Relaxed structures from a DFT study of the midpoint of the slip by 1/6[11-2] on (111) in a random fcc Al0.833Mg0.167 alloy

They can include metastable forms and reference structures, such as a clean host or a free molecule. Learned potentials proposed many of the starting structures, and made any amorphous part.

The alloy (Al60Mg12), relaxed in r2SCAN with the slip held at 50% of its length:
72
Lattice="8.6386 -4.9875 0 0 9.975 0 -0.7199 0.4156 14.2038" pbc="T T T"
Mg 5.06 3.712 1.225
Al 6.563 -3.757 1.274
Al 5.037 -1.19 1.287
Al 0.725 1.241 1.321
Al 3.595 1.243 1.291
Al 6.534 1.198 1.298
Al 2.027 3.708 1.328
Al 7.972 3.747 1.343
Mg 3.555 6.314 1.263
Al 7.871 -1.293 1.393
Al 2.131 -1.169 1.361
Al 0.689 6.276 1.4
Mg 5.079 -2.905 3.628
Al 7.98 -2.946 3.671
Al 0.733 -0.413 3.69
Al 3.592 -0.38 3.652
Al 6.485 -0.37 3.666
Al 2.155 2.044 3.667
Al 5.046 2.043 3.665
Al 7.894 2.084 3.669
Mg 3.566 4.546 3.693
Al 6.53 4.538 3.673
Al 0.666 4.559 3.701
Al 2.081 7.09 3.686
Mg 6.524 -2.07 6.045
Al 2.139 0.437 6.028
Al 5.031 0.444 6.006
Al 7.924 0.444 6.005
Al 0.758 2.908 6.027
Al 3.598 2.881 6.037
Al 6.464 2.891 5.997
Al 2.145 5.358 6.031
Al 7.934 5.387 6.012
Al 0.684 7.911 5.992
Mg 3.564 7.881 6.041
Al 5.07 5.336 6.085
Al 6.449 1.199 8.333
Al 3.583 1.263 8.329
Al 6.471 -3.724 8.413
Al 7.936 -1.276 8.403
Al 2.16 -1.204 8.381
Al 5.058 -1.237 8.411
Al 0.717 1.265 8.38
Al 2.165 3.708 8.381
Mg 7.877 3.746 8.403
Al 5.003 3.751 8.358
Mg 0.74 6.22 8.37
Al 3.632 6.23 8.408
Al 7.917 -2.92 10.743
Mg 3.587 -0.405 10.729
Al 6.524 -0.45 10.72
Al 2.121 2.097 10.714
Mg 5.108 2.1 10.714
Al 0.715 4.534 10.718
Al 3.602 4.584 10.675
Al 2.149 7.064 10.733
Al 5.053 7.055 10.734
Al 0.703 -0.399 10.776
Al 7.972 2.092 10.809
Al 6.494 4.623 10.764
Al 3.631 -2.051 13.035
Al 3.59 2.818 13.002
Al 5.083 5.464 13.025
Al 7.91 -4.549 13.114
Al 6.486 -2.079 13.083
Al 2.126 0.407 13.109
Al 5.011 0.406 13.111
Al 0.717 2.846 13.069
Mg 2.206 5.34 13.064
Mg 7.896 0.425 13.165
Al 6.462 2.996 13.151
Al 0.736 7.956 13.165

The alloy (Al60Mg12), relaxed in r2SCAN with the slip held at 50% of its length:
72
Lattice="8.6386 -4.9875 0 0 9.975 0 0 -0.8312 14.201" pbc="T T T"
Al 7.28 -4.118 1.131
Al 8.629 -1.691 1.234
Al 2.855 -1.6 1.209
Al 5.785 -1.637 1.235
Al 1.445 0.819 1.208
Al 2.788 3.266 1.2
Mg 5.788 3.338 1.239
Mg 4.272 5.867 1.243
Al 0.03 8.321 1.238
Al 4.293 0.824 1.257
Al 7.205 0.805 1.275
Al 1.387 5.838 1.288
Al 4.302 -1.639 3.612
Al 7.217 -1.591 3.642
Al 0.068 0.818 3.614
Mg 5.833 5.806 3.607
Al 2.863 0.784 3.668
Al 5.755 0.818 3.656
Al 8.616 0.835 3.689
Al 1.385 3.321 3.66
Mg 4.269 3.306 3.68
Al 7.277 3.27 3.724
Al 2.765 5.826 3.706
Al 1.458 8.312 3.657
Mg 7.248 -3.317 6.016
Al 2.87 -0.809 6.015
Al 5.744 -0.808 5.985
Al 4.311 1.632 6.029
Al 7.169 1.637 6.007
Al 1.48 1.664 6.014
Al 2.859 4.107 6.026
Al 0.004 4.182 6
Mg 4.287 6.624 6.017
Al 1.402 6.68 5.993
Al 0.034 9.145 5.995
Al 5.789 4.083 6.083
Al 4.303 0.009 8.323
Al 7.156 -0.044 8.327
Al 5.773 -2.489 8.388
Al 1.447 0.019 8.364
Al 0.017 2.465 8.386
Al 2.89 2.458 8.371
Al 5.718 2.501 8.36
Mg 8.596 2.509 8.379
Mg 1.463 4.977 8.359
Al 4.352 4.981 8.398
Al 7.186 5.009 8.393
Al 2.891 7.521 8.373
Mg 4.323 -1.66 10.732
Al 7.24 -1.703 10.688
Al 0.001 0.817 10.725
Al 2.85 0.853 10.719
Mg 5.802 0.852 10.722
Al 1.443 3.282 10.699
Al 4.308 3.343 10.682
Al 7.208 3.374 10.741
Al 2.88 5.827 10.726
Al 5.772 5.808 10.725
Al 1.432 8.332 10.741
Al 0.045 5.838 10.764
Al 5.8 4.162 13.012
Al 7.184 -3.337 13.054
Al 2.871 -0.817 13.085
Al 5.734 -0.818 13.145
Mg 8.607 -0.835 13.083
Al 1.424 1.61 13.056
Al 4.305 1.626 13.073
Al 7.225 1.696 13.091
Mg 2.892 4.144 13.065
Al 1.46 6.7 13.092
Al 4.341 6.684 13.08
Al 0.011 9.14 13.071

The alloy (Al60Mg12), relaxed in r2SCAN with the slip held at 50% of its length:
72
Lattice="8.6386 -4.9875 0 0 9.975 0 0.7199 0.4156 14.2013" pbc="T T T"
Al 8.62 -1.673 1.214
Al 5.781 -1.614 1.173
Al 1.446 0.816 1.178
Al 4.301 0.825 1.225
Al 7.2 0.838 1.237
Al 2.798 3.281 1.219
Mg 5.759 3.326 1.228
Al 8.669 3.323 1.209
Al 7.256 5.831 1.17
Mg 4.297 5.864 1.225
Al 2.869 8.341 1.214
Al 1.398 5.836 1.287
Al 8.706 -3.38 3.47
Al 4.295 -0.789 3.511
Al 7.158 -0.751 3.529
Al 2.838 1.613 3.54
Al 1.463 9.13 3.531
Al 5.768 1.645 3.627
Al 8.647 1.673 3.584
Al 1.337 4.128 3.582
Al 7.296 4.132 3.588
Al 2.842 6.684 3.648
Mg 5.835 6.659 3.581
Mg 4.261 4.108 3.677
Mg 7.947 -2.094 5.919
Al 0.729 0.409 5.936
Mg 4.981 -2.058 6.014
Al 3.574 0.449 5.984
Al 6.491 0.437 6.022
Al 2.229 2.938 5.98
Al 7.897 2.862 5.999
Al 6.476 5.286 6.04
Al 0.742 5.427 5.984
Al 2.1 7.939 5.981
Al 5.056 2.852 6.094
Al 3.613 5.385 6.077
Al 5.013 1.234 8.332
Al 7.889 1.193 8.333
Al 2.153 1.277 8.334
Al 0.732 3.714 8.347
Al 7.911 -3.715 8.354
Al 6.506 -1.252 8.371
Al 3.598 -1.204 8.369
Al 3.604 3.703 8.389
Al 6.447 3.751 8.36
Mg 2.179 6.227 8.354
Al 5.082 6.239 8.39
Mg 0.677 8.748 8.362
Al 6.504 -2.923 10.712
Al 7.964 -0.462 10.682
Al 2.149 -0.393 10.726
Mg 5.044 -0.422 10.721
Al 0.726 2.068 10.698
Al 3.566 2.096 10.71
Mg 6.519 2.1 10.711
Al 2.155 4.532 10.687
Al 5.027 4.594 10.676
Al 7.927 4.629 10.725
Al 3.601 7.069 10.71
Al 0.762 7.087 10.756
Al 7.916 -2.101 13.042
Al 2.143 2.863 13.049
Al 6.521 5.411 13.009
Al 5.058 -2.056 13.06
Al 0.726 0.424 13.06
Al 3.584 0.418 13.079
Al 6.455 0.424 13.116
Al 5.016 2.87 13.06
Al 7.944 2.957 13.073
Mg 0.693 5.407 13.07
Mg 3.613 5.388 13.057
Al 2.185 7.95 13.081

The alloy (Al60Mg12), relaxed in r2SCAN with the slip held at 50% of its length:
72
Lattice="8.6386 -4.9875 0 0 9.975 0 -0.7199 0.4156 14.2016" pbc="T T T"
Al 7.265 -4.144 1.176
Al 2.857 -1.628 1.196
Al 5.785 -1.618 1.172
Al 1.442 0.826 1.192
Al 4.289 0.808 1.21
Al 7.195 0.82 1.229
Al 0 3.317 1.219
Al 2.814 3.284 1.215
Mg 5.749 3.321 1.206
Al 1.398 5.84 1.246
Mg 4.304 5.87 1.197
Al 0.021 8.32 1.185
Al 1.456 -0.83 3.513
Al 4.308 -0.823 3.534
Al 7.201 -0.808 3.548
Al 2.883 1.642 3.537
Al 0.062 1.658 3.521
Al -0.023 6.647 3.523
Mg 5.806 -3.33 3.57
Al 5.753 1.618 3.574
Al 7.261 4.124 3.551
Al 1.394 4.16 3.571
Al 2.79 6.673 3.574
Mg 4.278 4.148 3.677
Al 0.079 -0.001 5.802
Al 2.883 0.048 5.845
Al 1.357 7.531 5.84
Al 5.728 0.018 5.893
Al 7.196 2.429 5.853
Al 1.522 2.508 5.883
Al -0.035 4.977 5.853
Mg 7.263 -2.517 5.994
Al 4.337 2.476 5.964
Al 5.839 4.892 6.026
Al 2.777 5.003 6.043
Mg 4.253 7.456 5.985
Al 2.239 -1.248 8.234
Al 3.566 1.244 8.296
Al 6.439 1.237 8.306
Al 0.697 1.266 8.29
Mg 7.876 3.776 8.269
Mg 0.748 6.21 8.281
Al 5.12 -1.228 8.365
Al 7.947 -1.249 8.412
Al 2.159 3.671 8.385
Al 4.966 3.756 8.383
Al 6.41 6.259 8.439
Al 3.624 6.221 8.459
Al 5.053 -2.912 10.747
Al 7.933 -2.921 10.713
Al 0.706 -0.4 10.675
Mg 3.589 -0.421 10.675
Al 6.525 -0.447 10.679
Al 2.123 2.086 10.701
Mg 5.076 2.093 10.701
Al 7.958 2.107 10.707
Al 0.74 4.543 10.682
Al 3.599 4.582 10.698
Al 6.503 4.611 10.722
Al 2.139 7.079 10.687
Al 6.481 -2.102 13.043
Al 3.614 -2.043 13.044
Mg 7.893 0.421 13.049
Al 0.706 2.861 13.048
Mg 2.177 5.395 13.046
Al 5.091 5.404 13.006
Al 7.929 -4.564 13.05
Al 2.138 0.419 13.057
Al 5.013 0.418 13.102
Al 3.574 2.864 13.053
Al 6.502 2.946 13.064
Al 0.735 7.961 13.056

The alloy (Al60Mg12), relaxed in r2SCAN with the slip held at 50% of its length:
72
Lattice="8.6386 -4.9875 0 0 9.975 0 0 -0.8312 14.1966" pbc="T T T"
Al 7.264 -4.138 1.17
Al 8.636 -1.672 1.199
Al 2.859 -1.618 1.19
Al 5.788 -1.611 1.166
Al 1.443 0.824 1.189
Al 4.296 0.811 1.201
Al 7.199 0.82 1.209
Al 2.809 3.269 1.201
Mg 5.757 3.318 1.185
Al 1.388 5.837 1.244
Mg 4.293 5.87 1.18
Al 0.023 8.322 1.187
Mg 5.791 -3.325 3.533
Al 1.446 -0.825 3.541
Al 4.303 -0.812 3.528
Al 7.215 -0.796 3.533
Al 0.054 1.649 3.52
Al 2.876 1.628 3.544
Al 8.616 1.669 3.539
Al 5.765 1.619 3.56
Al 1.397 4.144 3.55
Mg 4.29 4.125 3.619
Al 7.256 4.134 3.562
Al 2.798 6.679 3.551
Mg 4.276 -2.521 5.947
Mg 7.241 -2.482 5.915
Al 0.008 -0.007 5.868
Al 2.854 0.027 5.877
Al 5.741 0.023 5.857
Al 1.481 2.501 5.882
Al 4.329 2.457 5.939
Al 7.183 2.477 5.886
Al 2.866 4.944 5.931
Al 0.026 5.016 5.868
Al 1.401 7.502 5.866
Al 5.79 4.906 6.013
Al 2.838 -1.574 8.217
Al 4.271 0.799 8.207
Al 7.198 0.784 8.152
Al 1.412 0.887 8.199
Al 0.018 3.318 8.232
Al 2.915 3.265 8.242
Al 7.159 -4.116 8.3
Al 5.789 -1.609 8.262
Al 5.736 3.236 8.324
Mg 8.594 3.36 8.292
Mg 1.5 5.812 8.282
Al 4.362 5.778 8.367
Mg 5.793 0.849 10.625
Al 2.839 0.881 10.649
Al 1.436 3.349 10.595
Mg 4.314 -1.689 10.657
Al 7.238 -1.74 10.651
Al 0.027 0.797 10.657
Al 4.311 3.352 10.673
Al 5.796 5.787 10.733
Al 0.004 5.893 10.682
Al 1.455 8.304 10.728
Al 7.202 3.381 10.764
Al 2.889 5.798 10.763
Al 7.199 -3.345 13.026
Al 2.87 -0.813 13.04
Mg 8.61 -0.828 13.006
Al 1.424 1.613 13.016
Al 4.306 1.619 13.013
Al 7.218 1.698 13.04
Mg 2.886 4.119 13.039
Al 5.802 4.167 13.015
Al 4.338 6.69 13.042
Al 5.734 -0.822 13.073
Al 1.456 6.702 13.07
Al 0.011 9.155 13.06

The alloy (Al60Mg12), relaxed in r2SCAN with the slip held at 50% of its length:
72
Lattice="8.6386 -4.9875 0 0 9.975 0 0.7199 0.4156 14.2015" pbc="T T T"
Al 8.673 3.318 1.145
Al 8.623 -1.669 1.191
Al 5.78 -1.601 1.173
Al 1.429 0.821 1.19
Al 4.291 0.829 1.217
Al 7.205 0.823 1.181
Al 2.792 3.289 1.178
Mg 5.779 3.314 1.161
Al 1.399 5.837 1.203
Al 7.266 5.822 1.168
Mg 4.298 5.858 1.162
Al 2.859 8.352 1.19
Al 8.692 -3.332 3.52
Al 4.3 -0.808 3.516
Al 7.217 -0.792 3.52
Al 2.863 1.629 3.537
Al 8.62 1.665 3.513
Al 7.264 4.128 3.542
Al 1.395 4.152 3.537
Al 2.796 6.671 3.534
Mg 5.796 6.654 3.518
Al 1.445 9.146 3.523
Al 5.765 1.619 3.553
Mg 4.291 4.121 3.589
Al 1.407 7.497 5.834
Mg 7.244 -2.476 5.923
Al 2.856 0.021 5.886
Al 5.748 0.02 5.868
Al 8.642 0.025 5.857
Al 1.473 2.501 5.897
Al 4.312 2.454 5.913
Al 7.185 2.465 5.86
Al 2.862 4.942 5.895
Al 8.662 4.985 5.851
Mg 4.282 7.465 5.915
Al 5.801 4.922 5.958
Al 4.304 0.829 8.209
Al 7.164 0.779 8.208
Al 1.438 0.855 8.235
Al 2.892 3.285 8.242
Al 5.723 3.329 8.222
Mg 8.597 3.344 8.218
Mg 1.458 5.791 8.202
Al 2.89 8.358 8.247
Al 8.651 -1.689 8.292
Al 5.776 -1.648 8.314
Al 4.35 5.815 8.273
Al 7.189 5.855 8.286
Al 8.652 1.681 10.549
Al 4.33 4.156 10.531
Al 8.654 -3.322 10.621
Al 2.849 1.656 10.589
Mg 5.792 1.69 10.611
Al 1.513 4.103 10.584
Al 7.194 4.235 10.578
Al 2.821 6.65 10.551
Al 5.764 6.646 10.649
Al 1.395 9.163 10.583
Mg 4.308 -0.852 10.662
Al 7.309 -0.841 10.668
Al 7.893 2.907 12.947
Al 0.733 0.4 13.023
Al 2.122 2.85 13.03
Mg 0.681 5.4 12.983
Mg 3.627 5.41 12.965
Al 6.562 5.413 13.003
Al 2.2 7.965 12.993
Al 7.927 -2.124 13.057
Al 5.101 -2.037 13.088
Al 6.419 0.402 13.079
Al 3.592 0.464 13.08
Al 4.997 2.904 13.054

The alloy (Al60Mg12), relaxed in r2SCAN with the slip held at 50% of its length:
72
Lattice="8.6389 -4.9877 0 0 9.9753 0 -0.7199 0.4156 14.2" pbc="T T T"
Mg 7.859 -1.216 1.243
Al 6.451 6.209 1.244
Al 4.985 -1.257 1.347
Al 0.789 1.194 1.28
Al 5.105 3.743 1.277
Mg 2.183 3.765 1.27
Al 7.955 3.754 1.336
Al 3.601 6.256 1.257
Al 2.212 -1.245 1.393
Al 3.621 1.222 1.378
Al 6.399 1.262 1.42
Al 0.652 6.283 1.383
Mg 7.919 -2.873 3.63
Al 6.436 4.573 3.632
Al 5.026 7.064 3.641
Al 3.63 -0.432 3.704
Al 6.439 -0.387 3.712
Al 7.896 2.042 3.67
Al 2.211 2.109 3.683
Al 5.012 2.095 3.68
Al 0.741 4.618 3.702
Al 3.622 4.582 3.668
Al 2.216 7.023 3.668
Mg 0.735 9.543 3.682
Al 7.891 -4.519 5.997
Al 3.642 -2.084 6.027
Al 6.456 -2.053 6.016
Al 2.236 0.448 6.017
Al 5.041 0.404 6.033
Al 7.918 0.37 6.029
Al 0.734 2.933 6.019
Al 3.571 2.921 6.041
Mg 6.458 2.926 6.034
Al 2.174 5.375 6.027
Al 4.993 5.426 5.982
Mg 0.763 7.886 6.068
Mg 0.773 1.238 8.341
Al 2.238 -1.273 8.399
Al 5.043 -1.225 8.388
Al 7.917 -1.19 8.352
Al 3.65 1.239 8.389
Al 6.482 1.229 8.391
Al 4.988 3.708 8.403
Al 7.9 3.682 8.426
Al 2.169 3.761 8.38
Al 0.722 6.214 8.395
Al 3.555 6.217 8.364
Mg 6.429 6.206 8.356
Mg 7.896 -2.864 10.738
Al 6.436 -0.381 10.719
Al 7.906 2.019 10.715
Al 0.756 4.583 10.691
Al 3.612 4.556 10.714
Al 2.186 7.033 10.702
Al 4.981 7.084 10.725
Al 3.611 -0.404 10.757
Al 2.213 2.104 10.762
Al 5.013 2.061 10.751
Al 6.416 4.535 10.752
Mg 0.715 9.536 10.779
Al 6.429 -2.075 13.017
Al -0.643 5.347 13.013
Al 2.224 5.387 12.985
Al 5.001 5.429 13.044
Al 7.839 -4.516 13.135
Al 3.651 -2.063 13.062
Al 0.691 2.895 13.069
Al 3.532 2.911 13.13
Mg 6.451 2.885 13.144
Al 2.188 0.442 13.165
Al 5.042 0.394 13.153
Mg 0.777 7.875 13.163

The alloy (Al60Mg12), relaxed in r2SCAN with the slip held at 50% of its length:
72
Lattice="8.6389 -4.9877 0 0 9.9753 0 0 -0.8313 14.212" pbc="T T T"
Al 7.088 5.798 1.144
Al 5.763 -1.662 1.236
Al 2.995 -1.648 1.165
Al 1.511 0.715 1.168
Al 4.384 0.81 1.182
Al 7.185 0.845 1.212
Al 8.548 3.388 1.215
Al 4.307 5.858 1.173
Mg 8.622 -1.695 1.345
Mg 2.887 3.322 1.329
Al 5.732 3.331 1.253
Al 1.428 5.924 1.255
Mg 8.623 -4.076 3.562
Al 4.314 -1.653 3.649
Al 8.606 0.734 3.61
Al 5.741 0.821 3.629
Al 2.938 0.921 3.602
Al 7.186 3.32 3.645
Al 2.943 5.734 3.622
Al 5.732 5.839 3.622
Mg 1.457 8.288 3.558
Al 7.098 -1.625 3.762
Al 4.398 3.32 3.757
Al 1.486 3.371 3.843
Al 8.63 4.214 5.947
Al 7.188 -3.296 6.015
Al 2.929 -0.798 5.957
Al 5.731 -0.838 6.041
Al 1.457 1.678 6.007
Al 4.287 1.654 6.036
Mg 7.176 1.665 6.003
Al 5.741 4.194 5.995
Mg 1.475 6.633 6.001
Al 4.357 6.651 6.005
Al 8.627 -0.874 6.069
Al 2.92 4.139 6.077
Mg 1.493 -0.01 8.317
Al 5.764 -2.48 8.378
Al 4.358 -0.011 8.377
Al 7.19 -0.02 8.389
Al 8.618 2.423 8.4
Al 0.003 2.55 8.355
Al 2.883 2.518 8.384
Al 5.708 2.47 8.386
Al 1.442 4.973 8.387
Al 4.29 4.984 8.377
Mg 7.17 4.963 8.353
Al 2.947 7.446 8.367
Al 4.335 -1.67 10.716
Al 7.169 -1.634 10.726
Al 5.728 0.812 10.712
Al 8.621 0.763 10.693
Al 2.922 0.867 10.744
Al 4.313 3.324 10.721
Al 7.137 3.298 10.722
Al 1.462 3.353 10.73
Al 2.909 5.773 10.71
Al 5.724 5.829 10.748
Mg 1.434 8.286 10.725
Mg 8.626 -4.102 10.758
Al 4.345 6.656 13.046
Al 7.165 -3.316 13.102
Al 5.765 -0.863 13.079
Al 2.935 -0.799 13.069
Al 1.463 1.659 13.106
Al 4.3 1.663 13.075
Mg 7.175 1.657 13.067
Al 0.011 4.088 13.093
Al 2.883 4.131 13.082
Al 5.707 4.166 13.064
Al 8.609 4.213 13.111
Mg 1.462 6.644 13.099

The alloy (Al60Mg12), relaxed in r2SCAN with the slip held at 50% of its length:
72
Lattice="8.6389 -4.9877 0 0 9.9753 0 0.7199 0.4156 14.1967" pbc="T T T"
Al 5.742 -1.658 1.226
Mg 8.611 -1.649 1.225
Al 1.473 0.785 1.196
Al 4.353 0.814 1.241
Al 7.168 0.848 1.24
Mg 2.889 3.329 1.23
Al 5.752 3.32 1.211
Al 8.614 3.336 1.225
Al 4.333 5.843 1.186
Al 7.156 5.802 1.199
Al 1.431 5.872 1.232
Al 2.931 8.318 1.22
Al 8.648 1.608 3.54
Al 7.106 4.153 3.467
Al 2.929 6.607 3.514
Al 5.72 6.666 3.532
Mg 8.628 -3.296 3.634
Al 4.345 -0.844 3.599
Al 7.158 -0.793 3.621
Al 2.966 1.684 3.594
Al 5.786 1.675 3.613
Al 1.467 4.221 3.613
Al 4.342 4.163 3.571
Mg 1.426 9.126 3.584
Mg 7.884 2.942 5.942
Al 6.439 5.432 5.916
Al 5.117 -2.077 6.021
Al 3.658 0.423 5.979
Al 6.464 0.409 6.029
Al 2.134 2.917 5.974
Al 4.968 2.911 6.002
Al 0.706 5.373 6.014
Al 3.596 5.363 5.972
Mg 2.236 7.872 6.024
Al 7.912 -2.008 6.068
Al 0.762 0.452 6.062
Mg 7.868 -3.774 8.345
Mg 2.23 1.251 8.328
Al 4.996 6.209 8.324
Al 3.683 -1.281 8.369
Al 6.483 -1.232 8.393
Al 5.091 1.242 8.358
Al 7.915 1.236 8.352
Al 6.424 3.713 8.355
Al 0.722 3.803 8.35
Al 3.606 3.767 8.352
Al 2.158 6.21 8.365
Al 0.692 8.662 8.387
Al 6.428 -2.9 10.728
Mg 2.153 -0.44 10.722
Al 5.05 -0.41 10.719
Al 7.878 -0.383 10.711
Mg 0.692 2.128 10.742
Al 3.651 2.109 10.725
Al 6.456 2.065 10.687
Al 7.855 4.541 10.712
Al 2.192 4.59 10.7
Al 5.044 4.569 10.697
Al 0.706 6.997 10.672
Al 3.637 7.019 10.687
Al 2.184 2.901 13.047
Al 5.03 2.9 13.041
Mg 7.907 2.899 13.048
Al 0.724 5.343 13.032
Al 3.619 5.381 13.04
Al 5.054 -2.068 13.052
Al 7.86 -2.07 13.072
Al 6.466 0.395 13.075
Al 0.692 0.47 13.124
Al 3.646 0.451 13.089
Al 6.446 5.416 13.063
Mg 2.191 7.882 13.076

The alloy (Al60Mg12), relaxed in r2SCAN with the slip held at 50% of its length:
72
Lattice="8.6389 -4.9877 0 0 9.9753 0 -0.7199 0.4156 14.2046" pbc="T T T"
Al 2.931 -1.661 1.221
Al 5.735 -1.657 1.219
Al 1.468 0.774 1.163
Al 4.348 0.804 1.207
Al 7.187 0.854 1.211
Mg -0.033 3.346 1.18
Mg 2.884 3.319 1.207
Al 5.76 3.327 1.215
Al 4.326 5.846 1.193
Al 7.139 5.796 1.182
Al 1.446 5.877 1.233
Al -0.018 8.332 1.233
Al 5.746 -3.302 3.525
Mg 0.005 1.691 3.536
Al 5.735 1.655 3.54
Al 7.155 4.145 3.536
Al 4.338 4.161 3.541
Al -0.014 6.611 3.539
Al 2.935 6.628 3.55
Al 4.339 -0.835 3.598
Al 7.155 -0.779 3.585
Al 2.93 1.661 3.572
Al 1.465 4.218 3.583
Mg 1.453 9.119 3.594
Al 5.706 4.992 5.797
Al 4.409 -2.499 5.932
Al 7.23 -2.432 5.875
Al 4.291 2.481 5.891
Mg 7.165 2.47 5.931
Al 1.499 2.551 5.854
Al 0.027 4.946 5.906
Al 2.935 4.962 5.88
Al -0.121 10.027 5.908
Al 2.872 0.049 6.019
Al 5.728 -0.013 5.951
Mg 1.497 7.464 6.004
Al 7.887 -1.192 8.322
Mg 0.794 1.263 8.273
Al 5.056 3.693 8.266
Al 2.196 3.763 8.312
Al 3.515 6.233 8.317
Mg 6.421 6.216 8.258
Al 5.004 -1.225 8.39
Al 6.456 1.208 8.402
Al 3.666 1.264 8.381
Al 7.976 3.668 8.351
Al 0.67 6.186 8.389
Al 2.227 -1.271 8.45
Mg 7.888 -2.863 10.706
Al 3.615 -0.417 10.732
Al 6.435 -0.395 10.715
Al 7.907 2.016 10.679
Al 2.215 2.113 10.701
Al 5.021 2.078 10.692
Al 0.75 4.579 10.681
Al 3.61 4.569 10.665
Al 6.415 4.55 10.665
Al 2.192 7.017 10.713
Al 4.988 7.064 10.715
Mg 0.707 9.552 10.723
Al 7.926 0.356 13.015
Al 0.739 2.89 13.028
Al 3.594 2.909 13.031
Mg 6.47 2.913 13.042
Al 2.175 5.377 13.035
Al 5.003 5.42 13.05
Al 7.883 -4.517 13.108
Al 3.617 -2.074 13.056
Al 6.419 -2.078 13.057
Al 2.21 0.446 13.077
Al 5.032 0.397 13.067
Mg 0.751 7.885 13.086

The alloy (Al60Mg12), relaxed in r2SCAN with the slip held at 50% of its length:
72
Lattice="8.6389 -4.9877 0 0 9.9753 0 0 -0.8313 14.2018" pbc="T T T"
Al 1.471 0.78 1.144
Al 7.152 -4.18 1.176
Al 2.92 -1.668 1.193
Al 5.738 -1.663 1.204
Mg 8.613 -1.636 1.182
Al 4.344 0.808 1.193
Al 7.18 0.853 1.195
Mg 2.894 3.331 1.218
Al 5.768 3.332 1.206
Al 8.611 3.332 1.209
Al 4.328 5.845 1.186
Al 1.433 5.874 1.216
Al 5.75 -3.309 3.53
Mg 1.449 -0.857 3.535
Al 8.617 1.618 3.515
Mg 0.005 1.695 3.543
Al 5.735 1.66 3.517
Al 7.16 4.154 3.525
Al 2.928 6.616 3.528
Al 4.343 -0.837 3.55
Al 7.163 -0.788 3.571
Al 2.926 1.679 3.571
Al 1.462 4.21 3.606
Al 4.342 4.167 3.574
Al 8.615 -4.934 5.895
Al 4.368 -2.494 5.885
Al 7.196 -2.463 5.907
Al 2.944 0.032 5.884
Al 5.76 -0.013 5.882
Al 1.454 2.515 5.927
Al 4.284 2.496 5.911
Mg 7.167 2.505 5.889
Al 0.003 4.939 5.918
Al 2.894 4.966 5.911
Al 5.716 5.012 5.864
Mg 1.475 7.474 5.932
Al 3.015 -1.691 8.22
Al 5.778 -1.617 8.232
Al 4.372 0.828 8.238
Al 7.2 0.797 8.234
Al 4.28 5.802 8.246
Mg 7.132 -4.166 8.26
Mg 1.504 0.788 8.272
Al 5.678 3.291 8.263
Al 8.568 3.266 8.272
Al 0.011 3.362 8.291
Al 2.882 3.359 8.265
Al 1.446 5.813 8.274
Al 5.752 0.821 10.648
Al 8.609 0.753 10.617
Mg 1.448 8.304 10.631
Mg 8.614 -4.105 10.747
Al 4.331 -1.667 10.688
Al 7.136 -1.654 10.679
Al 2.962 0.865 10.732
Al 1.48 3.331 10.684
Al 4.324 3.318 10.704
Al 7.13 3.35 10.661
Al 2.905 5.756 10.671
Al 5.689 5.827 10.742
Al 2.919 -0.806 13.047
Al 1.473 1.657 13.041
Al 4.323 1.659 13.039
Mg 7.19 1.656 13.006
Al 0.003 4.087 12.994
Al 2.896 4.138 13.039
Mg 1.459 6.633 13.035
Al 4.325 6.66 13.045
Al 7.14 -3.316 13.07
Al 5.747 -0.852 13.05
Al 5.73 4.176 13.05
Al 8.615 4.206 13.081

The alloy (Al60Mg12), relaxed in r2SCAN with the slip held at 50% of its length:
72
Lattice="8.6389 -4.9877 0 0 9.9753 0 0.7199 0.4156 14.2006" pbc="T T T"
Al 5.741 -1.655 1.22
Mg 8.619 -1.641 1.17
Al 1.49 0.788 1.153
Al 4.346 0.821 1.177
Al 7.175 0.855 1.173
Mg 2.889 3.33 1.162
Al 5.758 3.327 1.167
Al 8.604 3.323 1.215
Al 4.324 5.837 1.162
Al 7.136 5.789 1.194
Al 1.433 5.867 1.206
Al 2.937 8.317 1.192
Mg 8.638 -3.29 3.536
Al 4.341 -0.826 3.544
Al 8.62 1.609 3.502
Al 5.741 1.664 3.503
Al 7.152 4.148 3.511
Al 4.346 4.162 3.546
Al 2.934 6.615 3.516
Al 5.734 6.665 3.53
Mg 1.451 9.121 3.528
Al 7.157 -0.787 3.562
Al 2.934 1.685 3.553
Al 1.472 4.203 3.583
Al 7.176 -2.461 5.892
Al 2.943 0.035 5.88
Al 5.753 -0.013 5.895
Al 8.639 -0.049 5.894
Al 1.462 2.523 5.895
Al 4.294 2.496 5.893
Mg 7.178 2.497 5.881
Al 2.903 4.963 5.888
Al 5.717 5.01 5.859
Al 8.616 5.035 5.878
Mg 1.48 7.471 5.909
Al 4.357 7.49 5.885
Al 8.641 -1.613 8.241
Mg 1.488 0.832 8.234
Al 2.899 3.343 8.231
Al 5.708 3.286 8.242
Al 1.438 5.797 8.234
Al 4.279 5.818 8.21
Mg 7.158 5.808 8.235
Al 2.95 8.295 8.249
Al 5.764 -1.645 8.264
Al 4.372 0.814 8.255
Al 7.193 0.797 8.255
Al 8.617 3.262 8.267
Al 7.075 4.12 10.536
Al 4.307 4.155 10.536
Al 2.889 6.604 10.537
Al 4.337 -0.84 10.633
Al 7.182 -0.807 10.627
Al 5.788 1.648 10.619
Al 8.651 1.593 10.553
Al 2.985 1.703 10.606
Al 1.472 4.182 10.552
Al 5.671 6.661 10.613
Mg 1.406 9.135 10.644
Mg 8.616 -3.281 10.71
Al 3.624 0.435 13.032
Al 2.12 2.873 12.951
Al 5.008 2.908 12.968
Mg 7.909 2.918 12.963
Al 0.71 5.345 12.988
Al 3.626 5.376 12.964
Al 6.473 5.435 13.005
Al 5.087 -2.067 13.061
Al 7.854 -2.048 13.102
Al 6.452 0.397 13.056
Mg 2.23 7.868 13.052
Al 0.725 0.459 13.182
